Relaxed surfaces of TaSbO4F2 (P-3m1)

Miller indices refer to the conventional cell with roughly a = 10.5 Å, c = 7.5 Å. A slab's termination, or an adsorbate's site, needn't be the most stable one. Unless it was free, the lattice is the bulk crystal's, which may come from another functional.

A (10-10) slab (24 F, 48 O, 12 Sb and 12 Ta atoms), relaxed in r2SCAN:
96
Lattice="7.4722 0 0 0 10.4851 0 0 0 33.1541" pbc="T T F"
F 1.784 2.541 7.462
F 1.784 7.944 7.462
O 2.014 0 8.755
O 5.381 0 8.922
O 3.828 2.213 9.107
O 3.828 8.272 9.107
Ta 1.899 1.842 9.197
O 7.407 1.877 9.246
Ta 1.899 8.643 9.197
O 7.407 8.608 9.246
Sb 5.573 1.759 9.671
Sb 5.573 8.726 9.671
F 1.739 3.851 9.927
F 1.739 6.634 9.927
F 5.758 3.745 9.999
F 5.758 6.74 9.999
O 3.762 5.243 10.931
O 2.006 1.328 11.106
O 2.006 9.158 11.106
O 0.001 5.243 11.397
Sb 1.912 5.243 11.413
O 5.424 1.489 11.521
Ta 5.573 5.243 11.523
O 5.424 8.997 11.521
Ta 1.893 0 12.403
O 7.468 0 12.647
O 2.092 3.772 12.635
O 2.092 6.713 12.635
Sb 5.571 0 12.745
O 5.416 3.917 12.837
O 5.416 6.568 12.837
O 3.701 0 13.066
F 1.715 1.495 14.03
F 1.715 8.99 14.03
F 5.751 1.345 14.223
F 5.751 9.14 14.223
Sb 1.9 3.44 14.511
Sb 1.9 7.046 14.511
O 7.467 3.406 14.601
O 7.467 7.079 14.601
Ta 5.569 3.437 14.667
Ta 5.569 7.048 14.667
O 3.728 2.998 14.841
O 3.728 7.487 14.841
O 2.082 5.243 15.163
O 5.413 5.243 15.164
F 1.709 2.848 16.494
F 1.709 7.637 16.494
F 5.763 2.848 16.661
F 5.763 7.637 16.661
O 2.059 5.243 17.99
O 5.39 5.243 17.991
O 3.744 2.998 18.313
O 3.744 7.487 18.313
Ta 1.903 3.437 18.487
Ta 1.903 7.048 18.487
O 0.006 3.406 18.553
Sb 5.572 3.44 18.644
Sb 5.572 7.046 18.644
O 0.006 7.079 18.553
F 1.721 1.345 18.931
F 1.721 9.14 18.931
F 5.757 1.495 19.124
F 5.757 8.99 19.124
O 3.771 0 20.088
O 2.056 3.917 20.317
O 2.056 6.568 20.317
Sb 1.901 0 20.409
O 0.005 0 20.507
O 5.38 3.772 20.519
O 5.38 6.713 20.519
Ta 5.579 0 20.751
O 2.048 1.489 21.633
Ta 1.899 5.243 21.631
O 2.048 8.997 21.633
Sb 5.56 5.243 21.741
O 7.471 5.243 21.757
O 5.466 1.328 22.048
O 5.466 9.158 22.048
O 3.71 5.243 22.223
F 1.714 3.745 23.155
F 5.733 3.851 23.227
F 5.733 6.634 23.227
F 1.714 6.74 23.155
Sb 1.899 1.759 23.483
Sb 1.899 8.726 23.483
O 0.065 1.877 23.908
O 0.065 8.608 23.908
Ta 5.573 1.842 23.958
O 3.645 2.213 24.047
O 3.645 8.272 24.047
Ta 5.573 8.643 23.958
O 2.091 0 24.232
O 5.458 0 24.4
F 5.688 2.541 25.692
F 5.688 7.944 25.692

A (11-22) slab (48 F, 96 O, 24 Sb and 24 Ta atoms), relaxed in r2SCAN:
192
Lattice="12.8752 0 0 0 18.1608 0 0 0 27.0847" pbc="T T F"
F 4.981 7.798 6.487
F 12.056 2.265 6.579
F 3.642 2.776 7.514
F 9.798 6.986 7.538
F 9.965 11.907 7.738
F 3.08 15.115 7.657
O 8.155 13.945 7.78
O 4.141 5.273 7.977
Sb 4.813 11.229 7.958
Sb 11.232 16.308 7.982
O 11.356 4.719 8.058
Ta 4.509 7.049 8.125
O 7.565 15.009 8.141
O 1.181 3.667 8.155
Ta 12.273 3.012 8.25
O 10.958 14.383 8.268
O 4.69 13.128 8.439
O 2.903 7.737 8.62
O 8.017 1.495 8.725
O 3.137 10.636 8.718
O 0.297 11.324 8.836
Ta 3.016 3.858 8.91
Ta 10.058 5.734 8.898
O 9.573 16.826 8.885
O 0.08 7.004 9
O 10.572 2.487 9.108
O 8.782 4.434 9.126
Sb 9.806 13.13 9.14
O 0.008 1.455 9.234
Sb 3.403 14.251 9.283
O 5.795 7.482 9.38
O 5.929 10.789 9.485
O 12.448 16.567 9.463
F 8.407 7.028 9.642
F 6.912 17.181 9.557
F 8.367 11.794 9.687
Ta 8.83 2.534 9.818
O 2.261 5.378 9.804
F 2.077 15.691 9.845
F 2.311 2.243 9.962
Ta 1.542 7.134 9.953
Sb 1.751 11.121 9.975
O 2.167 13.06 10.013
Sb 8.313 16.096 10.117
O 4.392 3.59 10.216
F 1.166 9.179 10.269
O 8.895 14.298 10.375
O 10.883 12.414 10.517
O 10.844 5.903 10.581
O 4.508 14.968 10.605
O 12.757 3.728 10.681
O 6.54 5.322 10.819
F 7.475 9.108 10.815
F 6.836 2.791 10.949
Sb 0.545 1.868 10.994
Sb 6.941 7.171 10.974
F 1.214 18.113 11.04
Ta 6.905 11.143 11.085
O 12.772 14.35 11.085
Ta 0.447 16.145 11.105
O 6.403 12.943 11.251
F 6.842 15.568 11.449
O 9.201 1.541 11.47
O 2.824 7.521 11.527
O 2.801 10.812 11.541
F 0.338 6.475 11.577
F 0.325 11.617 11.581
Sb 5.463 4.016 11.732
O 9.076 16.735 11.726
Sb 11.876 5.005 11.925
O 11.984 1.252 12.071
Ta 11.845 13.038 12.067
O 5.628 7.767 12.223
O 5.505 10.654 12.238
Ta 5.421 14.25 12.203
O 11.849 16.626 12.157
O 10.436 3.801 12.33
O 8.352 6.989 12.26
O 1.76 2.213 12.381
O 8.322 11.152 12.375
O 4.185 5.204 12.543
O 1.737 15.937 12.516
O 10.528 14.354 12.571
O 4.176 12.944 12.676
F 4.419 2.505 12.755
Sb 10.386 1.932 12.9
Sb 3.961 7.084 12.933
F 10.936 6.442 13.087
Ta 3.875 11.082 13.086
F 10.818 11.602 13.131
F 4.328 15.789 13.122
Ta 10.279 16.125 13.092
O 6.57 3.922 13.311
O 0.111 4.742 13.441
F 3.543 9.095 13.536
F 9.467 9.066 13.549
F 2.948 18.111 13.465
F 10.061 0.05 13.62
O 0.023 13.419 13.643
O 6.44 14.239 13.774
Ta 2.73 2.036 13.993
F 8.681 2.372 13.963
F 2.192 6.559 13.954
Ta 9.135 7.079 13.999
F 2.073 11.719 13.998
Sb 9.048 11.077 14.152
Sb 2.623 16.229 14.185
F 8.59 15.656 14.33
O 8.834 5.217 14.409
O 2.482 3.806 14.514
O 8.824 12.957 14.541
O 11.273 2.223 14.569
O 4.687 7.009 14.71
O 11.249 15.948 14.704
O 7.504 7.507 14.846
O 4.657 11.172 14.825
O 2.573 14.36 14.754
O 1.161 1.535 14.927
Ta 7.589 3.911 14.881
O 7.382 10.394 14.861
Ta 1.165 5.123 15.018
O 1.026 16.909 15.014
Sb 1.133 13.156 15.16
O 3.934 1.425 15.359
Sb 7.546 14.145 15.352
F 12.685 6.543 15.504
O 10.209 7.349 15.544
F 12.671 11.685 15.508
F 6.168 2.592 15.636
O 10.186 10.64 15.558
O 3.808 16.62 15.615
O 6.607 5.218 15.834
F 11.796 0.048 16.044
Ta 12.563 2.016 15.979
O 0.238 3.811 16
Ta 6.104 7.018 15.999
Sb 6.068 10.99 16.11
F 6.173 15.37 16.136
Sb 12.465 16.293 16.091
F 5.534 9.053 16.27
O 6.469 12.839 16.265
O 0.252 14.432 16.403
O 8.502 3.193 16.48
O 2.165 12.258 16.503
O 2.126 5.747 16.568
O 4.114 3.863 16.71
F 11.844 8.982 16.816
O 8.618 14.571 16.869
Sb 4.696 2.064 16.967
O 10.842 5.101 17.071
Sb 11.258 7.04 17.11
Ta 11.467 11.027 17.131
F 10.699 15.918 17.123
F 10.933 2.47 17.239
O 10.748 12.783 17.281
Ta 4.179 15.627 17.266
F 4.642 6.367 17.398
F 4.603 11.133 17.443
F 6.098 0.98 17.528
O 0.561 1.593 17.622
O 7.081 7.372 17.6
O 7.215 10.679 17.705
Sb 9.606 3.91 17.802
Sb 3.203 5.031 17.945
O 0.127 16.706 17.851
O 4.228 13.726 17.959
O 2.437 15.673 17.977
O 0.055 11.157 18.085
O 3.437 1.334 18.2
O 12.712 6.836 18.248
Ta 2.951 12.426 18.186
Ta 9.993 14.303 18.174
O 9.873 7.525 18.367
O 4.992 16.666 18.36
O 10.106 10.424 18.465
O 8.32 5.032 18.646
O 2.051 3.778 18.816
Ta 0.736 15.149 18.834
O 5.445 3.152 18.944
O 11.829 14.494 18.93
Ta 8.501 11.111 18.96
O 1.653 13.442 19.027
Sb 1.777 1.853 19.103
Sb 8.196 6.931 19.127
O 8.869 12.887 19.107
O 4.854 4.216 19.305
F 3.044 6.254 19.346
F 9.93 3.046 19.427
F 3.212 11.174 19.547
F 9.368 15.385 19.571
F 0.954 15.896 20.506
F 8.029 10.363 20.597

A (11-22) slab (48 F, 96 O, 24 Sb and 24 Ta atoms), relaxed in r2SCAN:
192
Lattice="12.8752 0 0 0 18.1608 0 0 0 27.0847" pbc="T T F"
F 4.983 7.799 6.488
F 12.058 2.274 6.583
F 3.649 2.77 7.516
F 9.814 6.997 7.549
F 9.937 11.931 7.732
F 3.066 15.107 7.652
O 8.106 13.956 7.836
O 4.145 5.273 7.975
Sb 4.808 11.227 7.956
Sb 11.219 16.32 7.984
O 11.362 4.723 8.067
Ta 4.513 7.05 8.125
O 1.189 3.672 8.153
O 7.512 15.024 8.215
Ta 12.283 3.019 8.254
O 10.951 14.396 8.268
O 4.68 13.124 8.439
O 2.907 7.734 8.624
O 8.026 1.511 8.716
O 3.132 10.632 8.717
O 0.295 11.311 8.827
Ta 3.027 3.857 8.91
Ta 10.067 5.743 8.909
O 9.578 16.846 8.909
O 0.082 7.002 9.005
O 10.578 2.495 9.117
O 8.79 4.442 9.137
Sb 9.787 13.152 9.136
O 0.012 1.461 9.234
Sb 3.393 14.247 9.279
O 5.799 7.477 9.38
O 5.924 10.784 9.482
O 12.452 16.576 9.457
F 8.411 7.031 9.644
F 6.925 17.237 9.6
F 8.36 11.802 9.694
Ta 8.836 2.541 9.824
O 2.261 5.375 9.804
F 2.071 15.688 9.843
F 2.316 2.245 9.961
Ta 1.549 7.131 9.959
Sb 1.746 11.117 9.974
O 2.157 13.056 10.011
Sb 8.304 16.102 10.117
O 4.399 3.597 10.214
F 1.163 9.174 10.27
O 8.913 14.313 10.4
O 10.876 12.421 10.504
O 10.853 5.908 10.59
O 4.496 14.963 10.603
O 12.764 3.731 10.686
O 6.547 5.322 10.824
F 7.475 9.108 10.812
F 6.841 2.792 10.946
Sb 0.55 1.869 10.997
Sb 6.945 7.172 10.978
F 1.214 18.114 11.038
Ta 6.901 11.144 11.081
O 12.764 14.352 11.078
Ta 0.439 16.146 11.099
O 6.395 12.942 11.248
F 6.825 15.565 11.44
O 9.206 1.546 11.472
O 2.827 7.517 11.527
O 2.796 10.808 11.539
F 0.346 6.476 11.581
F 0.318 11.614 11.57
Sb 5.469 4.016 11.737
O 9.057 16.732 11.74
Sb 11.883 5.006 11.935
O 11.987 1.251 12.069
Ta 11.835 13.038 12.055
O 11.838 16.626 12.15
O 5.629 7.768 12.223
O 5.5 10.653 12.235
Ta 5.414 14.25 12.199
O 10.442 3.801 12.332
O 8.357 6.993 12.262
O 1.767 2.21 12.381
O 8.315 11.151 12.374
O 4.189 5.205 12.544
O 1.727 15.938 12.514
O 10.526 14.352 12.575
F 4.426 2.508 12.746
O 4.169 12.941 12.674
Sb 10.392 1.932 12.904
Sb 3.965 7.084 12.936
F 10.941 6.445 13.091
Ta 3.871 11.081 13.083
F 10.811 11.6 13.125
F 4.321 15.788 13.119
Ta 10.272 16.125 13.088
O 6.577 3.921 13.314
O 0.114 4.746 13.451
F 3.541 9.09 13.535
F 2.945 18.108 13.463
F 10.065 0.053 13.621
F 9.469 9.071 13.55
O 0.02 13.415 13.634
O 6.433 14.239 13.771
Ta 2.737 2.036 13.996
F 8.688 2.372 13.966
F 2.198 6.561 13.959
Ta 9.138 7.08 14.002
F 2.068 11.715 13.994
Sb 9.044 11.077 14.148
Sb 2.617 16.229 14.181
F 8.583 15.653 14.339
O 8.841 5.219 14.411
O 2.483 3.808 14.509
O 8.82 12.956 14.541
O 11.282 2.223 14.57
O 4.694 7.01 14.711
O 11.243 15.95 14.704
O 7.509 7.508 14.849
O 4.652 11.168 14.823
O 2.568 14.359 14.753
O 1.171 1.535 14.935
Ta 7.596 3.911 14.886
O 7.381 10.393 14.862
Ta 1.174 5.123 15.03
O 1.023 16.909 15.015
Sb 1.126 13.155 15.15
O 3.952 1.429 15.344
Sb 7.54 14.145 15.348
F 12.692 6.547 15.515
O 10.214 7.353 15.545
F 12.663 11.685 15.503
F 6.184 2.595 15.645
O 10.182 10.644 15.558
O 3.803 16.615 15.613
O 6.615 5.219 15.837
F 11.795 0.047 16.047
Ta 12.57 2.014 15.986
O 0.246 3.809 16.007
Ta 6.108 7.017 16.004
Sb 6.064 10.989 16.107
F 6.168 15.369 16.139
Sb 12.459 16.292 16.087
F 5.535 9.053 16.272
O 6.462 12.839 16.261
O 0.246 14.43 16.399
O 8.514 3.198 16.482
O 2.156 12.253 16.495
O 2.133 5.74 16.58
O 4.096 3.848 16.685
F 11.847 8.987 16.815
O 8.61 14.564 16.871
Sb 4.706 2.059 16.967
O 10.852 5.104 17.074
Sb 11.263 7.044 17.111
Ta 11.461 11.03 17.125
F 10.693 15.916 17.124
F 10.939 2.473 17.242
O 10.748 12.786 17.281
Ta 4.174 15.619 17.261
F 4.65 6.359 17.391
F 4.598 11.13 17.441
F 6.085 0.924 17.484
O 0.558 1.585 17.628
O 7.085 7.377 17.603
O 7.211 10.684 17.705
Sb 9.616 3.914 17.806
Sb 3.223 5.009 17.948
O 4.219 13.719 17.948
O 0.122 16.699 17.85
O 2.432 15.666 17.968
O 0.053 11.159 18.08
O 3.432 1.315 18.176
Ta 2.943 12.418 18.176
Ta 9.982 14.304 18.175
O 12.714 6.849 18.257
O 9.878 7.529 18.368
O 4.983 16.65 18.369
O 10.102 10.427 18.461
O 8.329 5.037 18.646
O 2.059 3.765 18.816
Ta 0.727 15.142 18.831
O 5.497 3.137 18.869
O 11.821 14.489 18.932
Ta 8.496 11.111 18.96
O 1.648 13.437 19.018
Sb 1.79 1.841 19.101
Sb 8.201 6.933 19.129
O 8.865 12.887 19.109
O 4.904 4.205 19.249
F 9.944 3.054 19.432
F 3.073 6.23 19.353
F 3.195 11.163 19.536
F 9.36 15.39 19.569
F 0.952 15.887 20.502
F 8.026 10.362 20.597

A (10-10) slab (24 F, 48 O, 12 Sb and 12 Ta atoms), relaxed in r2SCAN:
96
Lattice="7.4722 0 0 0 10.4851 0 0 0 32.9675" pbc="T T F"
F 5.648 2.683 7.381
F 5.648 7.802 7.381
O 5.424 5.243 8.496
O 2.037 5.243 9.001
O 3.652 3.017 9.058
O 0.069 3.321 9.099
Sb 5.578 3.422 9.1
Sb 5.578 7.063 9.1
O 0.069 7.165 9.099
O 3.652 7.469 9.058
Ta 1.889 3.445 9.555
Ta 1.889 7.04 9.555
F 5.745 1.442 9.8
F 5.745 9.043 9.8
F 1.693 1.392 9.979
F 1.693 9.093 9.979
O 3.703 0 10.873
O 5.507 3.782 11.022
O 5.507 6.703 11.022
Ta 5.563 0 11.274
O 1.947 3.87 11.34
O 1.947 6.615 11.34
O 7.47 0 11.393
Sb 1.896 0 11.464
Sb 5.582 5.243 12.259
O 5.392 1.335 12.626
O 7.455 5.243 12.6
O 5.392 9.15 12.626
O 2.119 1.46 12.69
Ta 1.872 5.243 12.672
O 2.119 9.025 12.69
O 3.758 5.243 12.815
F 5.672 3.834 13.798
F 5.672 6.652 13.798
F 1.784 3.838 14.159
F 1.784 6.648 14.159
Ta 5.572 1.824 14.419
Ta 5.572 8.661 14.419
O 0.004 1.923 14.479
O 0.004 8.562 14.479
Sb 1.9 1.783 14.569
Sb 1.9 8.702 14.569
O 3.74 2.211 14.81
O 3.74 8.274 14.81
O 5.484 0 14.904
O 1.99 0 15.255
F 1.679 2.413 16.477
F 5.794 2.413 16.49
F 1.679 8.072 16.477
F 5.794 8.072 16.49
O 5.482 0 17.712
O 1.988 0 18.063
O 3.732 2.211 18.158
O 3.732 8.274 18.158
Sb 5.572 1.783 18.399
Sb 5.572 8.702 18.399
Ta 1.9 1.824 18.549
O 7.468 1.923 18.489
O 7.468 8.562 18.489
Ta 1.9 8.661 18.549
F 5.688 3.838 18.809
F 5.688 6.648 18.809
F 1.8 3.834 19.169
F 1.8 6.652 19.169
O 3.714 5.243 20.153
O 2.081 1.335 20.342
O 5.353 1.46 20.278
Ta 5.6 5.243 20.295
O 5.353 9.025 20.278
O 2.081 9.15 20.342
O 0.017 5.243 20.368
Sb 1.89 5.243 20.708
Sb 5.576 0 21.503
O 0.002 0 21.575
O 5.525 3.87 21.628
O 5.525 6.615 21.628
Ta 1.909 0 21.694
O 1.966 3.782 21.946
O 1.966 6.703 21.946
O 3.769 0 22.095
F 5.779 1.392 22.988
F 5.779 9.093 22.988
F 1.727 1.442 23.168
F 1.727 9.043 23.168
Ta 5.583 3.445 23.412
Ta 5.583 7.04 23.412
O 3.82 3.017 23.909
O 7.404 3.321 23.869
Sb 1.894 3.422 23.867
Sb 1.894 7.063 23.867
O 7.404 7.165 23.869
O 3.82 7.469 23.909
O 5.435 5.243 23.967
O 2.048 5.243 24.471
F 1.824 2.683 25.586
F 1.824 7.802 25.586

A (10-12) slab (36 F, 72 O, 18 Sb and 18 Ta atoms), relaxed in r2SCAN with the first 53 atoms held:
144
Lattice="10.4851 0 0 0 19.6379 0 0 0 25.3158" pbc="T T F"
F 2.399 13.393 10.905
F 8.086 13.393 10.905
O 0 12.055 11.023
O 5.243 17.736 10.956
O 0 7.451 11.153
F 1.382 1.191 11.523
F 9.104 1.191 11.523
Ta 3.429 1.736 11.518
Ta 7.056 1.736 11.518
O 5.243 2.251 11.484
Sb 1.79 11.515 11.456
Sb 8.695 11.515 11.456
O 1.822 15.911 11.71
O 8.663 15.911 11.71
O 2.982 5.856 11.802
O 7.503 5.856 11.802
F 3.78 11.181 11.816
F 6.705 11.181 11.816
O 1.47 9.701 11.992
O 9.015 9.701 11.992
Ta 5.243 9.698 12.207
Sb 0 19.519 12.284
O 3.912 0.12 12.361
O 6.573 0.12 12.361
O 3.912 8.409 12.559
O 6.573 8.409 12.559
Sb 0 8.648 12.635
Ta 5.243 18.47 12.713
O 1.47 18.467 12.928
O 9.015 18.467 12.928
O 2.982 2.674 13.118
O 7.503 2.674 13.118
F 3.78 16.987 13.104
F 6.705 16.987 13.104
O 1.822 12.257 13.21
O 8.663 12.257 13.21
O 5.243 6.278 13.436
Ta 3.429 6.793 13.402
Ta 7.056 6.793 13.402
F 1.382 7.338 13.396
F 9.104 7.338 13.396
Sb 1.79 16.652 13.464
Sb 8.695 16.652 13.464
O 0 1.079 13.767
O 0 16.113 13.897
O 5.243 10.431 13.964
F 2.399 14.774 14.015
F 8.086 14.774 14.015
F 2.844 4.996 14.36
F 7.641 4.996 14.36
O 0 9.339 14.411
O 5.243 3.657 14.478
O 5.243 18.691 14.608
F 7.805 0.758 6.498
F 8.236 11.137 6.809
F 3.545 11.681 6.794
F 0.74 18.68 7.315
O 5.297 0.888 7.452
O 0.557 11.931 7.451
F 10.303 7.232 7.706
O 4.928 15.807 7.822
Sb 3.418 0.483 7.902
Ta 2.263 12.202 8.026
Sb 6.95 0.218 8.062
O 3.397 4.765 8.194
Ta 9.265 11.515 8.279
F 8.965 19.232 8.342
O 2.332 13.976 8.426
O 6.681 18.03 8.39
O 8.17 5.077 8.64
O 8.999 13.421 8.64
O 3.742 18.336 8.605
Sb 5.184 8.334 8.819
O 9.245 16.525 8.843
Ta 10.44 17.936 8.845
O 2.003 8.723 8.89
O 10.034 9.809 8.862
O 1.437 16.743 9.016
Sb 5.106 17.077 9.108
Ta 0.446 8.066 9.237
F 1.464 6.144 9.548
O 6.732 7.35 9.494
O 2.356 11.275 9.619
O 3.406 1.145 9.708
O 7.186 1.073 9.683
O 8.069 11.183 9.705
F 6.926 15.479 9.658
O 3.976 7.251 9.818
Sb 3.384 5.433 9.924
Sb 6.982 5.48 9.968
Ta 8.781 14.98 9.953
Ta 1.935 15.223 9.984
O 0.156 14.678 10.161
F 3.878 15.584 10.218
O 5.236 4.824 10.333
O 5.236 9.599 10.345
O 0.067 18.742 10.481
F 7.548 3.47 10.624
F 2.798 3.55 10.628
F 3.971 12.5 14.352
Sb 3.45 3.126 14.945
Ta 1.988 12.978 14.924
Sb 7.009 3.113 14.97
F 6.655 12.537 15.025
Ta 8.812 13.174 15.09
F 1.428 2.834 15.178
F 9.018 2.788 15.186
O 3.149 7.532 15.246
O 7.248 7.644 15.218
O 0.238 13.584 15.167
O 2.325 17.054 15.273
O 8.203 17.078 15.268
O 3.773 1.271 15.395
O 6.64 1.288 15.6
Sb 5.161 11.399 15.591
O 1.421 11.306 15.739
Ta 0.001 1.522 15.862
O 9.24 11.427 15.934
Ta 0.031 10.14 16.01
Sb 5.171 0.184 16.077
O 1.363 0.145 16.267
O 9.132 0.136 16.296
O 3.766 10.268 16.468
O 3.143 13.24 16.483
O 8.3 13.977 16.527
O 6.574 10.418 16.594
O 3.477 3.812 16.689
O 7.037 3.873 16.683
Sb 3.483 8.441 16.815
Sb 6.957 8.571 16.796
F 9.034 8.947 16.828
O 4.478 12.884 16.777
O 0.087 17.56 16.825
Ta 8.82 18.046 16.767
Ta 2.055 18.178 16.77
F 1.377 8.945 16.971
F 6.576 18.787 17.023
O 3.871 18.808 17.062
O 5.244 7.836 17.185
O 0.008 2.31 17.394
F 2.965 7.903 18.51
F 7.468 8.182 18.535
F 2.056 17.53 18.521
F 8.325 17.623 18.513

A (10-11) slab (24 F, 48 O, 12 Sb and 12 Ta atoms), relaxed in r2SCAN with the first 38 atoms held:
96
Lattice="10.4851 0 0 5.2426 11.7595 0 0 0 26.4554" pbc="T T F"
O 10.485 0.098 11.12
O 3.773 5.169 11.183
O 6.712 5.169 11.183
Ta 10.485 5.229 11.389
O 7.064 7.97 11.597
O 13.906 7.97 11.597
F 7.641 10.612 11.626
F 13.329 10.612 11.626
O 2.26 1.438 12.131
O 8.225 1.438 12.131
O 9.155 4.101 12.105
O 11.815 4.101 12.105
Sb 5.243 4.352 12.108
O 10.485 6.447 12.854
O 5.243 9.658 12.886
Ta 7.056 9.176 13.07
Ta 13.914 9.176 13.07
F 3.861 3.323 13.22
F 6.624 3.323 13.22
F 9.104 8.657 13.236
F 11.867 8.657 13.236
Ta 1.813 2.804 13.385
Ta 8.672 2.804 13.385
O 10.485 2.322 13.569
O 5.243 5.533 13.602
Sb 10.485 7.628 14.348
O 7.503 10.542 14.324
O 13.467 10.542 14.324
O 3.912 7.879 14.351
O 6.573 7.879 14.351
F 2.399 1.368 14.829
F 8.086 1.368 14.829
O 1.822 4.01 14.859
O 8.663 4.01 14.859
Ta 5.243 6.751 15.066
O 10.485 0.123 15.335
O 9.015 6.811 15.272
O 11.955 6.811 15.272
F 6.672 10.777 6.446
F 14.298 10.777 6.446
F 8.618 9.205 6.875
F 12.352 9.205 6.875
O 5.243 8.932 7.655
Ta 7.041 9.548 7.808
Ta 13.929 9.548 7.808
O 5.243 0.913 7.857
Sb 10.485 2.853 8.45
O 3.904 3.345 8.541
O 6.582 3.345 8.541
O 7.576 7.846 8.753
O 13.394 7.846 8.753
Ta 5.243 2.273 9.158
O 7.052 10.772 9.172
O 13.918 10.772 9.172
O 1.45 1.892 9.331
O 9.035 1.892 9.331
O 5.243 6.754 9.433
O 10.485 4.368 9.699
F 3.708 0.653 10.07
F 6.777 0.653 10.07
Sb 3.482 6.765 10.176
Sb 7.003 6.765 10.176
Sb 1.818 0.46 10.529
Sb 8.667 0.46 10.529
F 8.969 6.386 10.468
F 12.001 6.386 10.468
O 5.243 2.772 11.092
O 10.485 9.208 15.363
Sb 7.061 11.52 15.926
Sb 13.91 11.52 15.926
F 3.727 5.594 15.988
F 6.758 5.594 15.988
Sb 8.725 5.215 16.28
Sb 12.246 5.215 16.28
F 8.951 11.327 16.385
F 12.02 11.327 16.385
O 5.243 7.612 16.756
O 10.485 5.226 17.022
O 6.693 10.088 17.125
O 14.277 10.088 17.125
O 1.809 1.208 17.283
O 8.676 1.208 17.283
Ta 10.485 9.707 17.297
O 2.334 4.134 17.703
O 8.151 4.134 17.703
O 9.146 8.635 17.914
O 11.824 8.635 17.914
Sb 5.243 9.127 18.005
Ta 1.799 2.432 18.648
Ta 8.686 2.432 18.648
O 10.485 11.067 18.598
O 10.485 3.048 18.8
F 3.376 2.775 19.58
F 7.109 2.775 19.58
F 1.43 1.203 20.01
F 9.055 1.203 20.01

A (01-12) slab (36 F, 72 O, 18 Sb and 18 Ta atoms), relaxed in r2SCAN with the first 51 atoms held:
144
Lattice="10.4851 0 0 0 19.6379 0 0 0 25.2652" pbc="T T F"
O 5.243 7.587 10.817
F 2.399 11.844 10.905
F 8.086 11.844 10.905
F 2.844 2.239 11.179
F 7.641 2.239 11.179
O 0 6.497 11.268
O 5.243 0.678 11.425
O 5.243 15.845 11.456
Ta 3.429 0.288 11.763
Ta 7.056 0.288 11.763
F 3.78 9.632 11.816
F 6.705 9.632 11.816
Sb 1.79 10.122 11.836
Sb 8.695 10.122 11.836
O 0 10.81 11.763
O 3.421 4.669 12.017
O 7.064 4.669 12.017
O 2.26 14.256 12.118
O 8.225 14.256 12.118
F 1.382 19.535 12.143
F 9.104 19.535 12.143
O 3.912 18.185 12.302
O 6.573 18.185 12.302
Sb 0 18.069 12.524
Ta 5.243 8.303 12.581
O 1.47 8.456 12.732
O 9.015 8.456 12.732
O 1.47 16.868 12.808
O 9.015 16.868 12.808
Sb 0 7.255 13.015
Ta 5.243 17.022 12.958
O 3.912 7.139 13.238
O 6.573 7.139 13.238
F 1.382 5.789 13.396
F 9.104 5.789 13.396
O 2.26 11.069 13.422
O 8.225 11.069 13.422
O 3.421 1.017 13.522
O 7.064 1.017 13.522
Sb 1.79 15.202 13.704
Sb 8.695 15.202 13.704
F 3.78 15.693 13.724
F 6.705 15.693 13.724
Ta 3.429 5.398 13.776
Ta 7.056 5.398 13.776
O 0 14.514 13.776
O 5.243 5.008 14.115
O 5.243 9.479 14.083
O 0 18.828 14.272
F 2.844 3.447 14.36
F 7.641 3.447 14.36
F 2.471 9.241 6.736
F 8.015 9.242 6.739
F 3.126 18.847 6.695
F 9.72 17.206 7.591
O 5.378 15.186 7.728
O 10.483 9.19 8.002
O 0.016 4.459 8.11
Sb 7.055 18.638 8.309
O 5.208 19.295 8.315
F 3.97 8.033 8.36
F 6.52 8.034 8.365
Ta 1.769 8.661 8.358
Ta 8.714 8.653 8.359
F 1.555 17.935 8.36
Sb 3.482 18.544 8.499
O 2.982 3.015 8.645
O 7.489 3.006 8.649
O 1.35 6.917 8.604
O 9.138 6.91 8.599
O 1.977 12.864 8.592
O 8.581 12.985 8.598
O 3.767 5.61 9.237
O 6.712 5.606 9.229
Sb 5.241 6.758 9.18
Ta 0.043 16.697 9.213
O 3.785 16.881 9.305
Ta 0.003 5.627 9.376
O 6.708 17.02 9.35
O 1.386 15.476 9.475
Sb 5.327 15.672 9.54
O 9.188 15.55 9.713
F 3.92 14.214 9.902
O 2.888 19.598 9.936
O 1.959 9.422 10.021
O 8.528 9.419 10.02
F 6.653 14.204 9.962
O 7.535 19.526 9.981
Ta 1.904 13.713 10.14
Sb 3.429 3.914 10.22
Sb 7.052 3.914 10.224
Ta 8.695 13.731 10.219
F 1.481 4.573 10.34
F 9.005 4.572 10.323
O 5.239 3.336 10.437
O 0.049 13.347 10.469
O 10.466 17.915 10.608
F 2.48 13.518 14.59
F 8.011 13.521 14.605
O 5.353 17.69 14.769
O 10.48 7.428 14.948
O 10.434 11.955 15.055
F 9.037 1.381 15.233
Sb 7.082 1.753 15.207
O 5.323 2.43 15.209
F 1.497 1.101 15.265
Sb 3.495 1.713 15.327
Ta 1.791 11.683 15.326
Ta 8.554 11.656 15.374
O 1.648 15.835 15.522
O 8.559 15.865 15.531
O 7.514 5.772 15.578
O 3.003 5.911 15.613
F 6.534 11.105 15.615
O 5.477 7.429 15.768
F 3.95 11.053 15.818
O 1.354 9.84 15.944
Sb 5.201 9.525 15.981
O 9.018 9.781 15.953
O 3.872 19.624 16.122
O 6.886 19.591 16.066
Ta 0.052 0.001 16.161
Ta 10.457 8.729 16.267
Sb 5.224 18.353 16.588
F 3.7 16.711 16.818
O 3.076 2.627 16.894
O 3.609 8.739 16.879
O 8.483 12.445 16.937
O 1.966 12.466 16.892
O 9.149 18.334 16.853
Sb 3.917 6.842 16.98
O 1.356 18.349 16.96
O 7.096 1.126 17.07
Sb 7.001 7.039 17.114
Ta 1.776 16.595 17.202
Ta 8.836 16.588 17.175
O 6.47 9.137 17.335
O 10.403 1.133 17.451
O 10.473 16.016 17.777
O 5.394 6.154 17.982
F 10.42 8.03 17.988
F 2.572 6.575 18.258
F 7.424 16.367 18.366
F 2.39 16.157 18.913
